Relaxed point defects in Nb2Ge (Pnma)

Each is one defect in a periodic cell, named by the atoms that it adds and removes. Nearby atoms may have rearranged, and its site needn't be the most stable one. Unless it was free, the lattice is the bulk crystal's, which may come from another functional.

Ru in place of one Nb atom (Ge16Nb31Ru), relaxed in r2SCAN:
48
Lattice="-6.821 -7.0891 0 6.821 -7.0891 0 6.821 0 8.4969" pbc="T T T"
Nb 2.449 -7.949 0.512
Nb 2.449 -4.457 0.512
Nb 2.465 -11.527 0.553
Nb -4.356 -7.968 0.553
Ge -1.671 -7.976 1.186
Ge 5.129 -7.975 1.183
Ge -1.671 -4.43 1.186
Ge 5.129 -4.431 1.183
Nb 0.346 -6.203 1.446
Nb 0.325 -9.759 1.468
Nb 7.127 -6.203 1.499
Nb 0.325 -2.647 1.468
Nb 3.739 -9.751 2.808
Nb -3.048 -6.203 2.826
Nb 3.749 -6.203 2.806
Nb 3.739 -2.655 2.808
Ge 1.749 -11.559 3.112
Ge 1.742 -7.979 3.053
Ge 1.742 -4.427 3.053
Ge 1.749 -0.847 3.112
Nb -0.926 -7.976 3.715
Nb 5.893 -7.974 3.707
Nb -0.926 -4.43 3.715
Nb 5.893 -4.432 3.707
Ru 7.728 -6.203 4.733
Nb 7.758 -9.753 4.787
Nb 0.937 -9.742 4.787
Nb 0.945 -6.203 4.782
Ge 5.09 -13.292 5.433
Ge 5.084 -9.74 5.431
Ge 5.127 -6.203 5.441
Ge 5.084 -2.666 5.431
Nb 3.123 -11.503 5.693
Nb 3.083 -7.965 5.699
Nb 9.944 -7.993 5.693
Nb 3.083 -4.441 5.699
Nb 6.487 -11.52 7.038
Nb 6.487 -0.886 7.038
Nb 6.488 -7.984 7.056
Nb 6.488 -4.422 7.056
Ge 8.481 -6.203 7.179
Ge 8.491 -9.757 7.312
Ge 1.671 -9.739 7.312
Ge 1.662 -6.203 7.319
Nb 11.139 -6.203 7.949
Nb 4.333 -9.748 7.962
Nb 4.34 -6.203 7.959
Nb 4.333 -2.658 7.962
